Relaxed structures: Immm K2PtS2(001) on P42/mnm SnO2(100)

3 cells of K2PtS2(001) on 5 of SnO2(100), with [110] along [012]; the film is strained by +0.7% and −1.1% in the plane and +0.1% along its normal. The learned potential PET-MAD placed the film on the substrate, for up to three pairs of terminations. DFT then relaxed up to 6 Å on each side of the interface, with the rest of the substrate held and the rest of the film rigid, and the same atoms of each slab alone.

The interface (30 K, 80 O, 15 Pt, 30 S and 40 Sn atoms), relaxed in r2SCAN+rVV10:
195
Lattice="-6.4097 4.7519 0 -3.2048 -9.5039 0 0 0 57.6" pbc="T T F"
O -3.206 -7.779 7.241
O -6.411 -3.027 7.241
O -3.206 -3.027 7.241
O -6.41 1.725 7.241
O -3.206 1.725 7.241
Sn -4.808 -7.183 8.275
Sn -8.013 -2.431 8.275
Sn -4.808 -2.431 8.275
Sn -1.603 -2.431 8.275
Sn -4.808 2.321 8.275
O -6.41 -6.079 9.134
O -3.205 -6.079 9.134
O -6.41 -1.327 9.134
O -3.205 -1.327 9.134
O -6.41 3.425 9.134
O -8.013 -3.779 9.792
O -4.809 -3.779 9.792
O -1.604 -3.779 9.792
O -4.809 0.973 9.792
O -1.604 0.973 9.792
Sn -3.206 -9.499 10.677
Sn -6.411 -4.747 10.677
Sn -3.206 -4.747 10.677
Sn -6.411 0.005 10.677
Sn -3.206 0.005 10.677
O -8.013 -5.681 11.585
O -4.809 -5.681 11.585
O -8.013 -0.93 11.585
O -4.809 -0.93 11.585
O -1.604 -0.93 11.585
O -3.205 -8.053 12.136
O -6.41 -3.301 12.136
O -3.205 -3.301 12.136
O -6.41 1.451 12.136
O -3.205 1.451 12.136
Sn -4.807 -7.128 13.049
Sn -8.012 -2.376 13.049
Sn -4.807 -2.376 13.049
Sn -1.602 -2.376 13.049
Sn -4.807 2.376 13.049
O -6.41 -6.204 13.972
O -3.205 -6.204 13.972
O -6.41 -1.452 13.972
O -3.205 -1.452 13.972
O -6.41 3.3 13.972
O -8.012 -3.828 14.501
O -4.807 -3.828 14.501
O -1.602 -3.828 14.501
O -4.807 0.923 14.501
O -1.602 0.924 14.501
Sn -6.41 -4.752 15.425
Sn -3.205 -4.752 15.425
Sn -6.41 0 15.425
Sn -3.205 0 15.425
Sn 0 0 15.425
O -8.012 -5.676 16.348
O -4.807 -5.676 16.348
O -8.012 -0.924 16.348
O -4.807 -0.923 16.348
O -1.602 -0.923 16.348
O -3.205 -8.052 16.877
O -6.41 -3.299 16.877
O -3.205 -3.3 16.877
O -6.41 1.452 16.877
O -3.205 1.452 16.877
Sn -4.807 -7.128 17.801
Sn -8.012 -2.376 17.801
Sn -4.807 -2.376 17.801
Sn -1.602 -2.376 17.801
Sn -4.807 2.376 17.801
O -6.41 -6.204 18.724
O -3.205 -6.204 18.724
O -6.41 -1.452 18.724
O -3.205 -1.452 18.724
O -6.41 3.3 18.724
O -8.012 -3.828 19.253
O -4.807 -3.828 19.253
O -1.602 -3.828 19.253
O -4.807 0.923 19.253
O -1.602 0.924 19.253
Sn -6.41 -4.752 20.177
Sn -3.205 -4.752 20.177
Sn -6.41 0 20.177
Sn -3.205 0 20.177
Sn 0 0 20.177
O -8.014 -5.668 21.105
O -4.804 -5.668 21.108
O -8.008 -0.92 21.117
O -4.807 -0.921 21.12
O -1.605 -0.916 21.117
O -3.2 1.451 21.632
O -3.195 -8.065 21.654
O -6.408 -3.327 21.679
O -3.209 -3.319 21.669
O -6.417 1.44 21.652
Sn -4.803 -7.128 22.541
Sn -4.803 2.38 22.53
Sn -8.013 -2.377 22.562
Sn -4.808 -2.38 22.562
Sn -1.605 -2.372 22.55
O -6.407 -6.165 23.455
O -3.201 -6.164 23.473
O -6.404 -1.431 23.503
O -3.212 -1.444 23.511
O -6.409 3.313 23.486
O -4.791 1.021 24.047
O -8.018 -3.696 24.145
O -1.614 -3.705 24.12
O -1.598 1.034 24.075
O -4.804 -3.692 24.169
Sn -6.4 -4.811 24.944
Sn -6.414 -0.003 24.919
Sn -3.194 -0.04 24.949
Sn -3.205 -4.812 24.967
Sn -6.409 4.687 24.962
O -7.99 -5.46 26.01
O -4.803 -5.511 26.024
O -7.997 -0.637 26.078
O -1.604 -0.539 26.087
O -4.829 -0.381 26.149
K -3.878 2.275 27.691
K -3.312 -6.657 28.144
K -6.291 -0.638 28.362
S -2.533 -4.222 30.136
Pt -4.812 -3.644 30.125
S -7.105 -3.082 30.128
Pt -1.608 -2.064 30.128
S -3.873 -1.506 30.145
S -0.669 0.08 30.1
S -5.733 -5.797 30.161
Pt -8.024 -5.237 30.154
S -5.75 2.1 30.164
K -3.192 1.08 31.809
K -3.205 -6.836 31.888
K -6.41 -0.492 31.917
K -6.406 -4.449 32.994
K -3.199 -2.868 32.989
K -6.414 3.468 32.99
Pt -4.804 -7.621 34.769
S -3.889 -5.444 34.77
S -8.925 -3.461 34.772
S -5.72 -1.877 34.772
Pt -8.009 -1.285 34.769
S -2.515 -0.293 34.772
Pt -4.804 0.299 34.769
S -7.094 0.892 34.77
S -3.889 2.476 34.77
K -6.407 -4.453 36.564
K -3.203 -2.869 36.564
K -6.408 3.467 36.564
K -3.202 -6.828 37.635
K -6.407 -0.492 37.635
K -3.202 1.092 37.635
S -5.72 -5.837 39.431
Pt -8.009 -5.245 39.428
S -2.515 -4.253 39.431
Pt -4.804 -3.661 39.428
S -7.094 -3.068 39.429
Pt -1.6 -2.077 39.428
S -3.889 -1.484 39.429
S -0.684 0.1 39.429
S -5.72 2.083 39.431
K -3.203 -6.829 41.223
K -6.407 -0.493 41.223
K -3.203 1.091 41.223
K -6.407 -4.452 42.294
K -3.202 -2.868 42.294
K -6.407 3.468 42.294
Pt -4.804 -7.621 44.086
S -3.889 -5.444 44.088
S -8.925 -3.461 44.089
S -5.72 -1.877 44.089
Pt -8.009 -1.285 44.086
S -2.515 -0.293 44.089
Pt -4.804 0.299 44.086
S -7.094 0.892 44.088
S -3.889 2.476 44.088
K -6.408 -4.453 45.911
K -3.203 -2.869 45.911
K -6.408 3.467 45.911
K -3.206 -6.827 46.902
K -6.411 -0.491 46.902
K -3.206 1.093 46.902
S -5.725 -5.833 48.789
Pt -8.013 -5.245 48.795
S -2.521 -4.249 48.789
Pt -4.808 -3.662 48.795
S -7.096 -3.074 48.789
Pt -1.603 -2.078 48.795
S -3.891 -1.491 48.789
S -0.686 0.093 48.789
S -5.725 2.087 48.789
K -3.201 -6.827 50.317
K -6.405 -0.491 50.317
K -3.201 1.093 50.317

The strained slab of Immm K2PtS2(001) alone (30 K, 15 Pt and 30 S atoms), relaxed in r2SCAN+rVV10:
75
Lattice="-6.4097 4.7519 0 -3.2048 -9.5039 0 0 0 35.84" pbc="T T F"
K -3.193 -6.827 7.039
K -6.398 -0.49 7.04
K -3.191 1.092 7.039
Pt -7.999 -5.244 8.537
Pt -4.794 -3.66 8.537
Pt -1.59 -2.077 8.537
S -5.711 -5.832 8.557
S -2.506 -4.249 8.557
S -7.083 -3.072 8.554
S -3.878 -1.488 8.553
S -0.673 0.096 8.555
S -5.711 2.087 8.558
K -3.193 -6.83 10.432
K -6.394 -0.496 10.432
K -3.192 1.088 10.432
K -6.399 -4.454 11.409
K -3.193 -2.871 11.408
K -6.398 3.466 11.409
Pt -4.795 -7.624 13.251
S -3.88 -5.447 13.252
S -8.916 -3.465 13.254
S -5.711 -1.88 13.254
Pt -8 -1.288 13.251
S -2.506 -0.296 13.254
Pt -4.795 0.296 13.251
S -7.084 0.888 13.252
S -3.88 2.473 13.252
K -6.398 -4.456 15.046
K -3.193 -2.872 15.046
K -6.398 3.464 15.046
K -3.193 -6.831 16.117
K -6.397 -0.495 16.117
K -3.193 1.089 16.117
S -5.711 -5.84 17.913
Pt -8 -5.248 17.91
S -2.506 -4.256 17.913
Pt -4.795 -3.664 17.91
S -7.084 -3.071 17.911
Pt -1.59 -2.08 17.91
S -3.88 -1.488 17.911
S -0.675 0.097 17.911
S -5.711 2.079 17.913
K -3.193 -6.832 19.705
K -6.398 -0.496 19.705
K -3.193 1.088 19.705
K -6.397 -4.455 20.776
K -3.193 -2.871 20.776
K -6.397 3.465 20.776
Pt -4.795 -7.624 22.568
S -3.88 -5.447 22.57
S -8.916 -3.465 22.572
S -5.711 -1.88 22.572
Pt -8 -1.288 22.568
S -2.506 -0.296 22.572
Pt -4.795 0.296 22.568
S -7.084 0.888 22.57
S -3.88 2.473 22.57
K -6.399 -4.456 24.393
K -3.194 -2.872 24.393
K -6.399 3.463 24.393
K -3.197 -6.83 25.384
K -6.402 -0.494 25.384
K -3.197 1.09 25.384
S -5.716 -5.837 27.271
Pt -8.004 -5.249 27.277
S -2.511 -4.253 27.271
Pt -4.799 -3.665 27.277
S -7.087 -3.078 27.271
Pt -1.594 -2.081 27.277
S -3.882 -1.494 27.271
S -0.677 0.09 27.271
S -5.716 2.083 27.271
K -3.191 -6.83 28.799
K -6.396 -0.494 28.799
K -3.191 1.09 28.799
